Relaxed structures from a DFT study of these cases:
- Ir (Fm-3m)
- pseudomorphic Ir on Rh(100)

They can include metastable forms and reference structures, such as a clean host or a free molecule. Learned potentials proposed many of the starting structures, and made any amorphous part.

Whole layers (IrRh9), relaxed in r2SCAN+rVV10 with the first 2 atoms held:
10
Lattice="2.6787 0 0 0 2.6787 0 0 0 37.2" pbc="T T F"
Rh 0 0 2
Rh 1.339 1.339 3.894
Rh 0 0 5.779
Rh 1.339 1.339 7.687
Rh 0 0 9.58
Rh 1.339 1.339 11.469
Rh 0 0 13.361
Rh 1.339 1.339 15.258
Rh 0 0 17.186
Ir 1.339 1.339 19.008

Whole layers (IrRh9), relaxed in PBEsol with the first 2 atoms held:
10
Lattice="2.673 0 0 0 2.673 0 0 0 37.1215" pbc="T T F"
Rh 0 0 1.996
Rh 1.337 1.337 3.886
Rh 0 0 5.766
Rh 1.337 1.337 7.668
Rh 0 0 9.556
Rh 1.337 1.337 11.44
Rh 0 0 13.328
Rh 1.337 1.337 15.22
Rh 0 0 17.142
Ir 1.337 1.337 18.961

Whole layers (IrRh9), relaxed in rev-vdW-DF2 with the first 2 atoms held:
10
Lattice="2.6953 0 0 0 2.6953 0 0 0 37.4306" pbc="T T F"
Rh 0 0 2.012
Rh 1.348 1.348 3.918
Rh 0 0 5.814
Rh 1.348 1.348 7.732
Rh 0 0 9.636
Rh 1.348 1.348 11.535
Rh 0 0 13.439
Rh 1.348 1.348 15.348
Rh 0 0 17.284
Ir 1.348 1.348 19.12

Whole layers (IrRh9), relaxed in RPBE with the first 2 atoms held:
10
Lattice="2.725 0 0 0 2.725 0 0 0 37.8443" pbc="T T F"
Rh 0 0 2.035
Rh 1.363 1.363 3.961
Rh 0 0 5.876
Rh 1.363 1.363 7.816
Rh 0 0 9.741
Rh 1.363 1.363 11.661
Rh 0 0 13.585
Rh 1.363 1.363 15.516
Rh 0 0 17.477
Ir 1.363 1.363 19.318

Whole layers (Ir2Rh9), relaxed in r2SCAN+rVV10 with the first 2 atoms held:
11
Lattice="2.6787 0 0 0 2.6787 0 0 0 37.2" pbc="T T F"
Rh 0 0 2
Rh 1.339 1.339 3.894
Rh 0 0 5.78
Rh 1.34 1.34 7.686
Rh 0.001 0.001 9.576
Rh 1.34 1.34 11.471
Rh 0.001 0.001 13.364
Rh 1.34 1.34 15.249
Rh 0.001 0.001 17.167
Ir 1.34 1.34 19.096
Ir 0.001 0.001 20.924

Whole layers (Ir2Rh9), relaxed in PBEsol with the first 2 atoms held:
11
Lattice="2.673 0 0 0 2.673 0 0 0 37.1215" pbc="T T F"
Rh 0 0 1.996
Rh 1.337 1.337 3.886
Rh 0 0 5.766
Rh 1.337 1.337 7.666
Rh 0 0 9.552
Rh 1.337 1.337 11.441
Rh 0 0 13.329
Rh 1.337 1.337 15.211
Rh 0.001 0.001 17.124
Ir 1.337 1.337 19.047
Ir 0.001 0.001 20.876

Whole layers (Ir2Rh9), relaxed in rev-vdW-DF2 with the first 2 atoms held:
11
Lattice="2.6953 0 0 0 2.6953 0 0 0 37.4306" pbc="T T F"
Rh 0 0 2.012
Rh 1.348 1.348 3.918
Rh 0 0 5.815
Rh 1.348 1.348 7.732
Rh 0 0 9.635
Rh 1.348 1.348 11.541
Rh 0.001 0.001 13.445
Rh 1.348 1.348 15.344
Rh 0.001 0.001 17.273
Ir 1.349 1.349 19.21
Ir 0.001 0.001 21.054

Whole layers (Ir2Rh9), relaxed in RPBE with the first 2 atoms held:
11
Lattice="2.725 0 0 0 2.725 0 0 0 37.8443" pbc="T T F"
Rh 0 0 2.035
Rh 1.363 1.363 3.961
Rh 2.724 2.724 5.877
Rh 1.36 1.36 7.816
Rh 2.721 2.721 9.739
Rh 1.357 1.357 11.666
Rh 2.719 2.719 13.592
Rh 1.356 1.356 15.51
Rh 2.718 2.718 17.462
Ir 1.355 1.355 19.415
Ir 2.718 2.718 21.257

Whole layers (Ir3Rh9), relaxed in r2SCAN+rVV10 with the first 2 atoms held:
12
Lattice="2.6787 0 0 0 2.6787 0 0 0 37.2" pbc="T T F"
Rh 0 0 2
Rh 1.339 1.339 3.894
Rh 2.678 2.678 5.781
Rh 1.338 1.338 7.689
Rh 2.676 2.676 9.579
Rh 1.336 1.336 11.471
Rh 2.675 2.675 13.373
Rh 1.335 1.335 15.258
Rh 2.674 2.674 17.167
Ir 1.334 1.334 19.088
Ir 2.673 2.673 21.022
Ir 1.333 1.333 22.867

Whole layers (Ir3Rh9), relaxed in PBEsol with the first 2 atoms held:
12
Lattice="2.673 0 0 0 2.673 0 0 0 37.1215" pbc="T T F"
Rh 0 0 1.996
Rh 1.337 1.337 3.886
Rh 2.672 2.672 5.767
Rh 1.334 1.334 7.669
Rh 2.67 2.67 9.556
Rh 1.332 1.332 11.444
Rh 2.667 2.667 13.339
Rh 1.33 1.33 15.221
Rh 2.665 2.665 17.127
Ir 1.327 1.327 19.044
Ir 2.663 2.663 20.977
Ir 1.326 1.326 22.821

Whole layers (Ir3Rh9), relaxed in rev-vdW-DF2 with the first 2 atoms held:
12
Lattice="2.6953 0 0 0 2.6953 0 0 0 37.4306" pbc="T T F"
Rh 0 0 2.012
Rh 1.348 1.348 3.918
Rh 0.001 0.001 5.815
Rh 1.349 1.349 7.733
Rh 0.002 0.002 9.634
Rh 1.35 1.35 11.538
Rh 0.002 0.002 13.45
Rh 1.35 1.35 15.347
Rh 0.002 0.002 17.268
Ir 1.349 1.349 19.199
Ir 0.002 0.002 21.144
Ir 1.349 1.349 23.005

Whole layers (Ir3Rh9), relaxed in RPBE with the first 2 atoms held:
12
Lattice="2.725 0 0 0 2.725 0 0 0 37.8443" pbc="T T F"
Rh 0 0 2.035
Rh 1.363 1.363 3.961
Rh 2.723 2.723 5.877
Rh 1.359 1.359 7.816
Rh 2.72 2.72 9.738
Rh 1.356 1.356 11.662
Rh 2.718 2.718 13.594
Rh 1.355 1.355 15.51
Rh 2.718 2.718 17.454
Ir 1.357 1.357 19.399
Ir 2.721 2.721 21.351
Ir 1.359 1.359 23.211

Whole layers (IrRh9), relaxed in r2SCAN+rVV10 with the first 2 atoms held:
10
Lattice="2.6787 0 0 0 2.6787 0 0 0 37.2" pbc="T T F"
Rh 0 0 2
Rh 1.339 1.339 3.894
Rh 0 0 5.779
Rh 1.339 1.339 7.688
Rh 0 0 9.58
Rh 1.339 1.339 11.467
Rh 0 0 13.354
Rh 1.339 1.339 15.281
Ir 0 0 17.187
Rh 1.339 1.339 19.006

Whole layers (IrRh9), relaxed in PBEsol with the first 2 atoms held:
10
Lattice="2.673 0 0 0 2.673 0 0 0 37.1215" pbc="T T F"
Rh 0 0 1.996
Rh 1.337 1.337 3.886
Rh 0 0 5.766
Rh 1.337 1.337 7.669
Rh 0 0 9.558
Rh 1.337 1.337 11.441
Rh 0 0 13.323
Rh 1.337 1.337 15.245
Ir 0 0 17.149
Rh 1.337 1.337 18.962

Whole layers (IrRh9), relaxed in rev-vdW-DF2 with the first 2 atoms held:
10
Lattice="2.6953 0 0 0 2.6953 0 0 0 37.4306" pbc="T T F"
Rh 0 0 2.012
Rh 1.348 1.348 3.918
Rh 0 0 5.814
Rh 1.348 1.348 7.733
Rh 0 0 9.637
Rh 1.348 1.348 11.535
Rh 0 0 13.434
Rh 1.348 1.348 15.371
Ir 0 0 17.288
Rh 1.348 1.348 19.12

Whole layers (IrRh9), relaxed in RPBE with the first 2 atoms held:
10
Lattice="2.725 0 0 0 2.725 0 0 0 37.8443" pbc="T T F"
Rh 0 0 2.035
Rh 1.363 1.363 3.961
Rh 0 0 5.876
Rh 1.363 1.363 7.817
Rh 0 0 9.742
Rh 1.363 1.363 11.662
Rh 0 0 13.58
Rh 1.363 1.363 15.542
Ir 0 0 17.47
Rh 1.363 1.363 19.309
